Relaxed surfaces of PaIrZn (Pnma)

Miller indices refer to the conventional cell with roughly a = 6.9 Å, b = 4.0 Å, c = 8.1 Å. A slab's termination, or an adsorbate's site, needn't be the most stable one. Unless it was free, the lattice is the bulk crystal's, which may come from another functional.

A (210) slab with C added as an adsorbate (1 C, 12 Ir, 12 Pa and 12 Zn atoms), relaxed in RPBE with the first 20 atoms held:
37
Lattice="8.2729 0 0 0 10.7358 0 0 0 21.9304" pbc="T T F"
Ir 1.06 0.383 6.815
Pa 2.642 2.976 6.785
Ir 3.076 5.751 6.815
Pa 1.494 8.343 6.785
Zn 7.717 2.59 6.854
Zn 0.423 5.247 6.946
Zn 4.693 7.958 6.854
Zn 3.713 10.614 6.946
Pa 5.67 4.991 7.543
Pa 6.739 10.359 7.543
Ir 5.177 2.137 7.673
Ir 7.233 7.505 7.673
Ir 1.063 3.398 9.094
Ir 3.073 8.765 9.094
Pa 1.594 0.581 9.397
Pa 2.543 5.949 9.397
Zn 4.618 0.212 9.69
Zn 3.655 2.93 9.74
Zn 7.791 5.58 9.69
Zn 0.482 8.298 9.74
Pa 5.75 7.918 9.948
Pa 6.664 2.563 10.026
Ir 5.215 5.145 10.345
Ir 7.178 10.481 10.344
Ir 2.975 1.102 11.701
Ir 1.073 6.291 11.751
Pa 1.531 3.465 11.875
Pa 2.594 8.865 11.998
Zn 7.783 8.555 12.394
Zn 0.512 0.523 12.547
Zn 4.551 3.238 12.454
Ir 5.292 7.597 12.522
Ir 7.196 2.739 12.635
Zn 3.521 5.733 12.577
Pa 6.84 5.429 12.717
Pa 5.558 0.201 12.751
C 4.374 9.254 13.294

A (210) slab (12 Ir, 12 Pa and 12 Zn atoms), relaxed in RPBE with the first 20 atoms held:
36
Lattice="8.2729 0 0 0 10.7358 0 0 0 21.9304" pbc="T T F"
Ir 1.06 0.383 6.815
Pa 2.642 2.976 6.785
Ir 3.076 5.751 6.815
Pa 1.494 8.343 6.785
Zn 7.717 2.59 6.854
Zn 0.423 5.247 6.946
Zn 4.693 7.958 6.854
Zn 3.713 10.614 6.946
Pa 5.67 4.991 7.543
Pa 6.739 10.359 7.543
Ir 5.177 2.137 7.673
Ir 7.233 7.505 7.673
Ir 1.063 3.398 9.094
Ir 3.073 8.765 9.094
Pa 1.594 0.581 9.397
Pa 2.543 5.949 9.397
Zn 4.618 0.212 9.69
Zn 3.655 2.93 9.74
Zn 7.791 5.58 9.69
Zn 0.482 8.298 9.74
Pa 6.68 2.559 10.035
Pa 5.728 7.927 10.032
Ir 5.205 5.106 10.332
Ir 7.206 10.477 10.331
Ir 3.091 0.997 11.754
Ir 1.047 6.365 11.753
Pa 1.533 3.509 11.89
Pa 2.605 8.876 11.889
Zn 4.558 3.259 12.484
Zn 7.852 8.629 12.481
Pa 5.635 0.159 12.642
Zn 0.555 0.538 12.58
Ir 7.211 2.748 12.616
Pa 6.775 5.527 12.643
Zn 3.582 5.906 12.579
Ir 5.201 8.116 12.613
